Relaxed structures: amorphous SiO2/HfO2 with an oxide layer of 75% Dy and 25% P

Each slab has the added oxide between SiO2 below and HfO2 above. Learned potentials melted, quenched and relaxed it. DFT then relaxed only its middle, for up to 12 steps.

A slab (Dy6Hf24O110P2Si24), relaxed in r2SCAN:
166
Lattice="10.5 0 0 0 10.5 0 0 0 29" pbc="T T F"
O 7.008 1.477 5.043
O 7.602 4.289 5.076
O 7.91 9.407 5.128
O 3.692 1.853 5.243
O 3.615 4.779 5.344
O 8.846 6.849 5.301
O 2.352 7.379 5.419
O 5.194 10.15 5.447
O 0.074 8.82 5.652
O 2.514 9.981 5.745
Si 6.789 10.482 5.687
Si 7.038 2.917 5.813
Si 7.943 5.652 5.948
Si 9.007 8.393 5.854
Si 3.836 0.393 5.997
Si 3.943 3.288 5.998
Si 1.629 8.667 6.139
Si 2.973 6.073 6.166
O 6.534 6.389 6.261
O 5.534 3.272 6.354
O 1.665 5.462 6.917
O 8.116 2.613 6.979
O 2.869 3.189 7.227
O 4.109 6.675 7.172
O 8.678 5.124 7.312
O 6.96 10.434 7.308
O 0.127 3.354 7.531
O 8.649 8.45 7.452
O 3.984 0.674 7.603
Si 5.672 6.67 7.592
Si 1.584 4.051 7.695
Si 9.042 3.619 7.827
O 1.655 8.47 7.766
Si 7.398 9.168 8.228
O 6.181 8.06 8.288
O 5.913 5.393 8.56
Si 4.365 1.473 8.934
O 4.525 3.029 9.044
O 1.657 4.391 9.305
O 9.112 3.468 9.396
Si 1.552 8.386 9.375
O 7.968 9.653 9.629
Si 5.542 4.246 9.707
O 1.893 6.907 9.852
O 0.059 8.838 9.859
O 2.641 9.409 9.946
O 6.715 3.156 9.99
O 4.532 0.599 10.199
Si 1.494 5.482 10.546
Si 9.12 8.958 10.561
Si 8.168 3.293 10.678
O 8.467 7.462 10.849
Si 3.904 9.695 10.948
O 5.046 4.908 11.033
O 5.004 8.568 11.021
O 10.453 5.748 11.084
O 8.648 1.997 11.465
O 8.143 4.713 11.451
Si 8.999 6.085 11.667
O 2.362 5.116 11.806
O 9.099 9.845 11.892
O 3.283 10.206 12.332
Si 9.309 0.901 12.501
O 0.42 1.05 12.533
Dy 6.518 8.114 12.484
Dy 4.146 5.111 12.976
O 8.546 6.541 13.142
O 6.387 10.023 13.098
Hf 1.876 0.237 13.573
O 4.874 7.066 13.631
O 8.653 1.088 13.922
O 6.127 4.666 14.238
O 5.994 2.168 14.326
Hf 6.919 0.349 14.74
O 2.531 1.567 14.738
O 1.313 9.193 14.697
O 2.689 4.727 14.787
O 0.116 5.037 14.785
Dy 8.434 5.419 15.036
O 6.557 8.249 15.093
P 6.253 3.419 15.164
Si 5.025 7.575 15.186
O 3.66 8.447 15.45
P 1.431 5.215 15.495
O 7.664 3.478 15.759
Si 2.096 8.372 15.841
O 1.562 6.744 15.888
O 8.326 9.871 15.951
O 5.575 0.089 16.242
O 5.193 3.45 16.301
O 8.695 7.14 16.251
Dy 3.03 2.736 16.37
O 5.174 6.541 16.361
Si 7.736 8.446 16.353
O 1.4 4.433 16.846
O 1.612 8.816 17.316
O 6.857 8.429 17.743
O 1.516 1.855 17.831
O 9.503 5.017 18.043
Dy 0.034 6.973 17.998
Dy 0.139 0.003 18.118
O 4.096 1.735 18.086
O 9.368 1.814 18.105
Hf 5.466 0.015 18.176
O 6.634 1.752 18.195
O 4.112 5.061 18.228
O 6.71 5.135 18.151
O 9.418 8.73 18.178
O 4.338 8.661 18.25
Hf 0.104 3.351 18.399
Hf 5.458 6.802 18.364
Hf 5.589 3.454 18.531
O 1.811 6.891 19.311
Hf 2.812 1.631 19.641
Hf 8.131 5.198 19.649
Hf 2.923 8.685 19.617
O 1.735 10.348 19.612
O 6.94 10.289 19.642
Hf 8.057 1.617 19.662
O 1.699 3.581 19.656
Hf 2.892 5.218 19.743
Hf 8.127 8.648 19.684
O 6.946 6.958 19.837
O 7.018 3.447 19.992
O 4.2 0.014 20.07
O 4.244 3.358 20.142
O 9.537 3.415 20.13
O 4.235 6.895 20.133
O 9.497 6.866 20.064
O 9.45 10.48 20.113
O 3.092 1.68 21.774
O 8.342 1.663 21.774
O 3.093 5.174 21.768
O 8.342 5.164 21.768
O 3.092 8.682 21.771
O 8.342 8.667 21.772
O 0.372 1.673 21.97
O 5.622 1.671 21.967
O 0.371 5.171 21.97
O 5.621 5.171 21.964
O 0.37 8.676 21.971
O 5.621 8.674 21.966
Hf 4.51 6.923 22.249
Hf 4.506 3.422 22.253
Hf 9.758 3.421 22.255
Hf 9.759 6.92 22.255
Hf 4.505 10.424 22.256
Hf 9.755 10.423 22.258
Hf 1.842 1.676 23.361
Hf 7.091 1.666 23.358
Hf 1.847 5.174 23.356
Hf 7.094 5.166 23.354
Hf 1.844 8.677 23.358
Hf 7.093 8.667 23.357
O 3.14 3.429 23.73
O 8.387 3.415 23.726
O 3.143 6.926 23.722
O 8.391 6.911 23.727
O 3.138 10.428 23.731
O 8.386 10.412 23.732
O 0.697 3.426 23.786
O 5.945 3.419 23.781
O 0.702 6.926 23.781
O 5.949 6.92 23.778
O 0.695 10.428 23.787
O 5.944 10.419 23.784

A slab (Dy6Hf24O110P2Si24), relaxed in r2SCAN:
166
Lattice="10.5 0 0 0 10.5 0 0 0 30" pbc="T T F"
O 0.666 5.363 5.384
O 9.705 2.914 5.466
O 4.953 0.424 5.825
O 2.442 7.147 5.754
O 10.183 0.298 5.893
O 7.594 1.298 5.904
O 0.193 8.203 5.99
O 2.316 9.972 5.991
Si 9.18 1.547 6.243
Si 10.303 4.247 6.2
O 4.221 5.457 6.232
Si 0.956 6.766 6.207
O 5.508 2.968 6.36
Si 6.073 1.426 6.507
O 6.653 5.391 6.497
O 4.506 8.368 6.452
Si 0.749 9.684 6.456
Si 3.874 9.891 6.527
O 9.153 5.271 6.658
Si 3.725 6.947 6.69
Si 5.353 4.503 6.877
O 0.578 3.699 7.521
Si 7.882 5.614 7.503
O 9.308 1.839 7.841
O 0.909 6.389 7.807
O 6.154 0.969 8.072
O 0.769 9.697 8.089
O 3.804 10.355 8.091
O 7.91 7.113 8.153
O 3.369 6.848 8.286
O 5.13 4.514 8.498
Si 10.492 2.656 8.616
O 7.689 4.542 8.724
Si 4.909 0.551 9.041
O 1.204 1.643 8.994
Si 2.011 6.292 8.992
Si 1.015 0.084 9.398
Si 6.318 4.768 9.569
O 4.391 1.927 9.745
O 2.344 4.856 9.716
Si 7.664 7.161 9.818
O 9.892 3.339 9.922
O 6.246 6.332 10.023
O 1.321 7.101 10.242
O 10.174 0.053 10.33
O 2.238 10.023 10.308
O 5.324 10.078 10.259
O 7.644 8.648 10.499
O 6.26 3.665 10.727
O 8.688 6.31 10.727
Si 5.004 2.706 11.04
Si 2.463 4.33 11.258
Si 10.267 3.321 11.504
O 1.396 3.167 11.604
O 3.875 3.678 11.625
Si 5.244 10.46 11.833
Si 10.114 0.449 11.902
Si 1.335 6.963 11.864
Si 2.319 9.794 11.924
O 5.519 1.544 12.042
Si 7.786 8.951 12.102
O 9.659 1.965 12.172
O 9.832 4.65 12.208
O 2.193 5.616 12.266
Si 8.877 6.094 12.366
O 2.13 8.264 12.365
O 3.786 10.19 12.431
O 1.075 0.14 12.522
O 8.96 10.015 12.544
O 6.423 9.696 12.622
O 10.421 6.963 12.662
O 8.193 7.657 12.915
O 7.788 5.333 13.354
O 4.661 5.335 14.015
O 5.947 2.762 14.538
Hf 6.385 4.811 14.641
Dy 9.966 8.439 14.623
O 2.566 0.823 14.88
Dy 2.814 5.673 14.946
Dy 7.243 0.837 14.966
O 0.15 0.004 15.07
O 1.488 7.633 15.129
O 7.989 9.317 15.259
Hf 4.2 1.972 15.426
O 5.41 0.333 15.737
O 2.971 3.665 15.701
P 1.362 0.562 15.826
O 6.269 6.501 15.872
O 8.283 4.143 16.122
O 9.366 7.281 16.41
O 1.038 1.853 16.573
Hf 7.497 7.905 16.649
O 3.731 6.846 16.764
O 7.361 1.887 16.89
O 5.957 4.038 16.882
O 1.764 9.994 16.901
P 7.38 3.393 17.108
O 1.285 5.752 17.052
Hf 1.868 7.633 17.06
O 3.992 1.9 17.323
Hf 2.282 3.232 17.671
Hf 5.269 5.879 17.708
Dy 9.657 5.363 17.819
O 6.923 9.105 18.121
Dy 5.444 0.286 18.157
O 7.19 6.478 18.23
O 7.84 3.734 18.529
O 3.734 4.534 18.465
O 0.468 3.695 18.553
O 0.846 8.435 18.638
O 3.668 9.517 18.774
Hf 1.654 10.405 19.088
O 2.263 1.842 19.184
O 6.483 1.401 19.642
O 4.906 6.654 19.582
O 9.567 6.354 19.711
O 0.054 0.788 19.82
Dy 7.412 7.884 20.082
Hf 0.47 2.654 20.298
Hf 3.85 8.274 20.343
Hf 7.189 2.954 20.408
Hf 3.666 5.031 20.394
O 2.414 6.668 20.366
Hf 0.338 7.612 20.427
O 9.145 3.456 20.834
O 5.587 4.118 20.811
O 9.245 8.803 20.82
O 2.038 9.289 20.823
O 2.101 3.913 20.884
O 5.623 9.007 20.851
O 0.368 2.555 22.511
O 3.871 2.553 22.506
O 7.369 2.557 22.506
O 0.377 7.806 22.493
O 3.871 7.804 22.504
O 7.37 7.806 22.497
O 0.376 5.08 22.695
O 3.873 5.08 22.696
O 7.374 5.084 22.694
O 0.374 10.335 22.69
O 3.875 10.331 22.703
O 7.372 10.334 22.697
Hf 2.124 3.965 22.99
Hf 5.624 3.966 22.985
Hf 9.122 3.968 22.991
Hf 2.123 9.217 22.982
Hf 5.624 9.218 22.987
Hf 9.123 9.221 22.976
Hf 0.372 1.3 24.091
Hf 3.874 1.303 24.092
Hf 7.373 1.305 24.09
Hf 0.376 6.557 24.079
Hf 3.875 6.551 24.087
Hf 7.375 6.556 24.082
O 9.125 7.852 24.447
O 2.12 0.154 24.51
O 5.626 0.155 24.518
O 9.126 0.157 24.507
O 2.123 2.597 24.466
O 5.621 2.597 24.461
O 9.117 2.601 24.468
O 2.126 5.407 24.511
O 5.624 5.405 24.51
O 9.125 5.411 24.509
O 2.118 7.849 24.457
O 5.627 7.846 24.459

A slab (Dy6Hf24O110P2Si24), relaxed in r2SCAN:
166
Lattice="10.5 0 0 0 10.5 0 0 0 30" pbc="T T F"
O 9.567 7.525 5.381
O 6.724 8.22 5.359
O 1.742 6.793 5.837
O 4.538 7.1 5.88
Si 8.147 7.855 6.149
Si 5.357 8.448 6.298
Si 0.199 6.823 6.359
O 7.968 3.675 6.529
O 10.166 5.298 6.609
Si 3.17 6.574 6.609
O 4.016 9.436 6.64
O 6.979 1.038 6.822
O 5.403 3.307 6.809
O 3.407 5.007 6.861
O 8.493 9.266 6.931
O 7.877 6.436 6.994
Si 6.842 2.643 7.157
Si 8.683 5.002 7.215
Si 7.304 10.127 7.642
O 6.141 8.973 7.655
Si 4.506 4.257 7.776
O 0.11 7.643 7.761
O 3.148 7.397 8.014
Si 3.329 9.028 8.088
O 1.824 9.548 8.338
O 5.345 5.358 8.69
O 6.963 2.756 8.767
O 3.683 3.305 8.787
O 8.854 4.557 8.788
Si 0.592 8.653 8.925
O 7.638 0.006 9.169
O 9.391 1.949 9.415
O 4.172 9.455 9.404
O 10.077 9.801 9.408
Si 8.329 3.181 9.516
Si 9.046 0.411 9.915
O 1.717 4.867 10.15
Si 3.065 3.883 10.201
O 1.004 7.801 10.209
Si 5.374 5.675 10.271
O 4.742 7.113 10.442
O 6.902 5.696 10.802
Si 4.415 8.631 10.782
O 4.332 4.619 10.945
O 2.641 2.603 11.085
O 7.939 3.204 11.065
O 9.61 5.823 11.322
Si 0.705 5.32 11.416
O 9.014 0.401 11.564
O 3.06 8.639 11.649
O 5.7 9.151 11.625
Si 1.569 8.007 11.725
Si 8.071 5.965 11.916
O 0.616 3.928 12.239
O 1.537 6.448 12.242
O 0.842 1.308 12.446
Si 1.67 2.693 12.365
O 7.756 7.49 12.481
Si 7.838 3.153 12.665
O 0.676 8.911 12.671
Si 9.818 0.981 12.872
Si 6.513 8.515 12.889
O 7.854 4.748 13.026
O 6.647 2.086 13.104
O 9.124 2.407 13.326
O 2.505 2.935 13.713
O 7.014 9.914 13.658
O 5.585 7.747 13.926
Si 6.526 0.861 14.163
O 9.86 0.231 14.331
O 3.24 9.276 14.449
Dy 1.006 9.197 14.713
O 4.921 0.892 14.768
O 5.841 3.963 14.887
O 10.455 7.166 14.963
Si 3.537 0.1 15.27
O 1.46 5.029 15.288
O 2.173 0.944 15.456
O 7.35 6.09 15.488
O 7.302 1.237 15.573
Hf 1.963 3.045 15.57
P 6.258 5.088 15.818
P 0.972 6.363 15.831
Dy 4.68 7.897 15.765
O 2.147 7.307 16.088
O 4.979 5.81 16.302
Dy 9.373 1.056 16.382
Dy 5.594 2.399 16.518
Dy 8.692 7.482 16.492
O 3.906 9.95 16.747
O 0.251 2.913 16.765
O 3.492 3.159 16.753
O 10.308 9.532 16.795
O 6.874 4.21 16.981
O 6.752 8.619 16.96
O 0.033 6.039 17.052
Hf 10.313 4.218 18.339
O 8.704 0.278 18.537
O 8.626 2.912 18.493
O 1.709 0.41 18.631
O 5.424 0.386 18.601
O 5.484 2.963 18.649
Dy 3.708 4.387 18.589
O 8.696 5.52 18.648
O 8.871 8.221 18.578
Hf 3.501 9.777 18.719
O 1.651 5.088 18.787
O 5.518 5.572 18.817
Hf 6.969 9.406 18.775
Hf 0.117 9.433 18.88
O 2.035 8.318 18.974
Hf 7.087 4.236 19.072
O 4.859 8.358 19.076
O 0.208 2.791 19.854
Hf 8.758 1.606 20.116
O 3.395 2.747 20.073
Hf 1.604 6.626 20.15
Hf 1.76 1.616 20.24
Hf 5.345 1.64 20.188
Hf 8.819 6.884 20.195
Hf 5.411 6.852 20.254
O 7.084 8.048 20.3
O 0.032 8.002 20.378
O 3.571 0.207 20.606
O 7.056 0.279 20.621
O 10.466 0.264 20.606
O 7.09 2.795 20.551
O 3.517 5.91 20.585
O 7.109 5.543 20.73
O 10.436 5.502 20.665
O 1.771 1.442 22.321
O 5.283 1.443 22.318
O 8.777 1.448 22.318
O 1.78 6.691 22.313
O 5.275 6.693 22.315
O 8.775 6.696 22.312
O 1.777 4.162 22.509
O 5.276 4.164 22.505
O 8.776 4.169 22.513
O 1.774 9.414 22.51
O 5.276 9.415 22.515
O 8.775 9.419 22.509
Hf 0.025 0.034 22.802
Hf 3.525 0.028 22.801
Hf 7.026 0.034 22.803
Hf 0.028 5.28 22.796
Hf 3.526 5.28 22.796
Hf 7.025 5.282 22.795
Hf 1.775 2.695 23.904
Hf 5.277 2.696 23.9
Hf 8.776 2.696 23.904
Hf 1.775 7.941 23.899
Hf 5.275 7.943 23.902
Hf 8.775 7.946 23.897
O 0.023 1.4 24.279
O 3.528 1.399 24.27
O 7.03 1.401 24.278
O 0.027 3.843 24.327
O 3.527 3.841 24.326
O 7.024 3.844 24.325
O 0.028 6.65 24.267
O 3.526 6.647 24.271
O 7.025 6.65 24.27
O 0.024 9.091 24.326
O 3.522 9.09 24.329
O 7.026 9.092 24.328

A slab (Dy6Hf24O110P2Si24), relaxed in r2SCAN:
166
Lattice="10.5 0 0 0 10.5 0 0 0 30" pbc="T T F"
O 8.241 4.316 5.452
O 5.349 4.508 5.584
O 0.232 5.026 5.571
O 10.277 2.437 5.973
O 2.716 5.594 5.985
O 0.695 7.567 6.042
Si 9.689 3.949 6.157
O 0.072 10.287 6.22
Si 6.854 4.629 6.267
O 8.18 1.117 6.414
Si 1.188 6.043 6.389
O 2.595 9.152 6.401
Si 3.985 4.705 6.51
O 5.634 1.477 6.633
O 3.477 3.138 6.749
Si 0.996 9.025 6.708
Si 9.772 1.103 6.772
O 6.851 6.189 6.776
O 5.046 8.304 7.213
Si 7.044 1.832 7.329
Si 4.295 1.884 7.446
O 6.988 3.467 7.418
Si 3.743 9.258 7.55
Si 5.669 6.847 7.716
O 3.729 0.395 7.763
O 9.613 4.097 7.785
O 4.532 5.652 7.76
O 0.929 5.877 8
O 0.747 9.041 8.319
O 9.845 1.242 8.423
O 7.288 1.22 8.825
O 4.702 2.615 8.83
Si 10.188 5.199 8.823
O 3.22 8.6 8.943
O 8.946 6.193 9.107
O 6.398 7.083 9.141
Si 8.714 1.485 9.56
Si 1.736 8.599 9.585
O 3.242 4.752 9.674
Si 7.83 7.089 9.882
O 8.483 8.582 9.996
O 8.875 2.952 10.107
O 0.537 4.696 10.108
Si 4.209 3.492 10.161
O 1.763 7.048 10.295
Si 1.969 5.432 10.416
O 8.857 0.488 10.905
O 1.698 9.456 10.916
O 5.492 3.89 11.069
O 3.148 2.808 11.236
O 7.304 6.778 11.395
Si 8.559 9.449 11.368
O 2.234 5.165 12.013
Dy 9.45 2.94 12.097
O 4.842 8.12 12.136
O 7.072 9.317 12.121
Si 6.392 7.757 12.336
O 9.614 8.818 12.401
Si 2.423 3.582 12.486
Dy 2.614 8.262 12.451
Si 5.964 3.428 12.626
O 9.543 4.969 12.572
O 1.094 2.76 12.834
O 7.464 2.916 12.753
O 5.021 2.179 13.007
Dy 5.225 0.114 13.138
O 5.731 4.808 13.558
O 3.316 9.852 13.738
O 6.691 7.225 13.827
O 3.063 3.791 13.988
Si 9.987 8.409 13.958
O 1.114 8.527 14.049
Si 9.474 5.318 14.103
O 9.771 6.861 14.321
Si 6.542 5.794 14.593
O 0.484 0.548 14.848
O 7.996 5.051 14.842
O 6.073 0.155 15.029
O 9.099 9.254 14.967
Dy 1.248 2.554 15.104
O 10.272 4.265 15.071
Si 3.542 4.382 15.444
O 3.22 6.009 15.439
Hf 2.088 9.915 15.39
O 8.06 1.658 15.636
O 2.911 1.172 15.902
O 4.934 3.896 16.035
O 6.112 6.15 16.095
P 6.821 0.795 16.178
Hf 9.546 0.129 16.327
O 2.887 8.256 16.376
O 2.517 3.698 16.497
Dy 8.733 3.587 16.564
P 2.786 6.795 16.746
O 10.401 2.078 16.901
O 5.979 1.753 16.979
O 0.649 9.611 17.044
O 7.549 10.246 17.006
O 1.398 6.32 17.179
Hf 3.986 2.246 17.33
Hf 5.788 5.355 17.891
O 3.827 6.492 17.86
O 7.476 4.279 18.223
O 4.05 0.534 18.317
O 9.453 0.424 18.612
O 4.63 3.842 18.594
O 10.011 3.997 18.606
O 9.438 7.549 18.66
Hf 0.426 2.013 18.875
O 2.335 2.553 18.948
Hf 0.356 5.962 19.008
Hf 0.242 9.191 19.006
O 6.563 6.586 19.264
O 1.446 7.735 19.499
O 1.374 0.258 19.676
O 1.856 5.222 19.976
O 7.044 9.316 20.024
Hf 3.357 0.481 20.098
O 7.266 2.187 20.071
Hf 8.407 3.793 20.06
Dy 3.489 7.326 20.055
Hf 8.015 7.595 20.132
Hf 8.11 0.408 20.212
Hf 3.395 3.936 20.188
O 9.794 2.284 20.577
O 9.352 5.71 20.557
O 4.479 5.548 20.711
O 9.551 9.248 20.688
O 4.176 9.259 20.654
O 4.247 2.158 20.753
O 3.109 0.432 22.308
O 8.359 0.435 22.31
O 3.111 3.939 22.309
O 8.36 3.932 22.31
O 3.11 7.434 22.309
O 8.359 7.436 22.309
O 0.386 0.432 22.506
O 5.639 0.434 22.506
O 0.39 3.933 22.505
O 5.638 3.934 22.507
O 0.388 7.429 22.506
O 5.638 7.435 22.504
Hf 4.527 2.183 22.79
Hf 9.775 2.184 22.792
Hf 4.525 5.684 22.792
Hf 9.775 5.681 22.792
Hf 4.525 9.185 22.791
Hf 9.774 9.181 22.791
Hf 1.861 0.431 23.893
Hf 7.113 0.434 23.897
Hf 1.863 3.933 23.895
Hf 7.112 3.933 23.896
Hf 1.862 7.431 23.895
Hf 7.111 7.434 23.894
O 0.717 2.183 24.318
O 3.159 2.185 24.261
O 5.967 2.183 24.321
O 8.409 2.187 24.267
O 0.716 5.681 24.322
O 3.158 5.686 24.268
O 5.965 5.685 24.319
O 8.406 5.684 24.264
O 0.718 9.181 24.316
O 3.159 9.183 24.266
O 5.968 9.186 24.318
O 8.41 9.184 24.268

A slab (Dy6Hf24O110P2Si24), relaxed in r2SCAN:
166
Lattice="10.5 0 0 0 10.5 0 0 0 30" pbc="T T F"
O 6.974 1.133 5.422
O 1.548 0.157 5.646
O 4.211 0.313 5.603
O 9.504 0.503 5.612
O 8.792 3.213 5.612
Si 8.408 1.641 6.011
O 10.424 8.464 6.14
Si 5.689 0.572 6.273
Si 2.854 0.858 6.319
O 9.564 5.928 6.26
Si 0.152 10.073 6.306
O 3.076 2.492 6.394
O 7.142 5.053 6.539
Si 8.686 4.574 6.557
O 6.045 9.573 6.767
Si 9.586 7.378 7.037
O 8.088 7.968 7.137
O 4.683 4.481 7.156
O 5.433 1.809 7.31
Si 4.251 2.934 7.455
O 8.391 1.663 7.646
Si 5.97 5.375 7.603
O 5.741 6.997 7.682
Si 6.633 8.383 7.68
O 2.651 0.529 7.929
O 0.215 10.229 7.941
O 0.504 2.255 7.984
O 9.149 4.119 8.051
Si 9.465 2.589 8.448
Si 1.196 0.878 8.563
O 10.138 7.206 8.571
O 3.826 2.789 8.995
O 6.43 4.784 9.039
O 6.766 9.087 9.122
O 8.482 2.632 9.781
Si 7.222 3.673 10.048
O 1.06 1.124 10.164
Si 10.186 7.475 10.151
Si 4.428 2.389 10.44
O 6.014 2.719 10.54
O 8.908 8.376 10.54
O 1.093 8.14 10.598
Si 7.405 8.96 10.603
O 4.104 0.829 10.817
O 10.024 6.036 10.835
O 0.051 3.52 11.018
O 7.48 10.446 11.239
O 3.764 7.84 11.26
Si 0.469 1.996 11.441
O 7.924 4.432 11.358
O 6.456 7.962 11.483
O 3.69 3.28 11.553
Si 9.597 4.722 11.608
Si 2.212 8.125 11.795
O 9.683 1.253 12.021
Si 3.747 0.121 12.244
O 2.398 9.728 12.25
Si 5.035 8.067 12.264
Si 8.338 0.509 12.506
O 1.576 2.122 12.588
O 4.985 9.676 12.74
O 1.843 7.054 12.912
Si 3.019 2.778 12.956
O 9.603 4.833 13.194
O 8.854 9.652 13.257
O 3.826 1.336 13.378
O 7.469 1.504 13.438
O 4.882 7.155 13.572
Dy 7.636 3.77 13.837
O 3.09 3.943 13.975
O 8.063 7.154 14.308
Dy 2.987 6.051 14.506
Si 8.378 8.721 14.472
Dy 5.629 0.512 14.968
O 6.007 5.153 15.045
O 5.875 2.766 15.134
Dy 10.132 6.213 15.098
O 7.053 9.359 15.135
O 8.86 4.141 15.505
O 9.681 8.601 15.494
O 4.351 9.323 15.541
Dy 5.934 7.438 15.552
O 1.622 7.598 15.555
O 1.383 5.031 15.813
P 5.606 4.007 16.018
O 4.172 4.109 16.512
O 4.005 6.854 16.543
O 1.648 2.119 16.625
Hf 2.889 8.6 16.596
O 8.973 0.243 16.726
O 1.034 10.104 16.693
Si 9.956 9.501 16.811
O 9.151 6.256 17.123
O 5.821 0.802 17.221
O 6.599 4.009 17.192
Hf 2.113 4.091 17.312
Hf 8.691 4.262 17.432
P 1.575 0.894 17.505
O 2.97 0.318 17.831
O 6.318 6.797 17.782
Hf 7.698 0.743 18.174
O 8.877 2.426 18.21
O 9.858 8.65 18.185
O 0.279 4.083 18.375
O 7.124 9.076 18.425
O 0.561 1.08 18.635
Hf 8.145 7.186 18.599
O 3.267 8.22 18.578
O 3.251 2.796 18.695
Hf 4.535 6.607 18.711
Hf 4.697 1.423 18.827
O 2.846 5.343 18.815
O 6.531 2.199 19.137
O 7.96 5.169 19.269
Hf 10.298 2.745 19.763
O 8.285 0.146 20.05
O 5.129 5.088 19.988
O 4.923 10.394 20.059
Hf 6.777 3.813 20.288
Hf 3.323 3.967 20.325
Dy 10.391 9.46 20.273
Hf 3.078 9.165 20.378
Hf 6.686 9.3 20.363
O 1.758 0.01 20.467
O 5.069 7.832 20.558
O 8.305 7.877 20.577
O 4.844 2.661 20.787
O 8.564 2.873 20.817
O 1.534 2.956 20.752
O 1.523 7.921 20.799
O 3.242 3.859 22.426
O 6.753 3.857 22.428
O 10.249 3.858 22.429
O 3.245 9.106 22.421
O 6.753 9.106 22.423
O 10.248 9.107 22.422
O 3.244 1.33 22.62
O 6.75 1.329 22.618
O 10.246 1.33 22.623
O 3.248 6.579 22.621
O 6.746 6.577 22.617
O 10.245 6.578 22.621
Hf 1.495 2.446 22.912
Hf 4.997 2.443 22.905
Hf 8.498 2.447 22.91
Hf 1.495 7.693 22.903
Hf 4.998 7.693 22.906
Hf 8.497 7.695 22.904
Hf 3.245 5.107 24.012
Hf 6.746 5.109 24.012
Hf 10.246 5.108 24.014
Hf 3.245 10.354 24.008
Hf 6.748 10.358 24.008
Hf 10.246 10.355 24.009
O 1.495 1.001 24.438
O 4.997 1.002 24.43
O 8.496 1.004 24.437
O 1.498 3.811 24.388
O 4.993 3.812 24.376
O 8.501 3.812 24.387
O 1.495 6.254 24.436
O 4.998 6.255 24.438
O 8.492 6.256 24.435
O 1.499 9.058 24.378
O 4.997 9.061 24.376
O 8.499 9.061 24.379
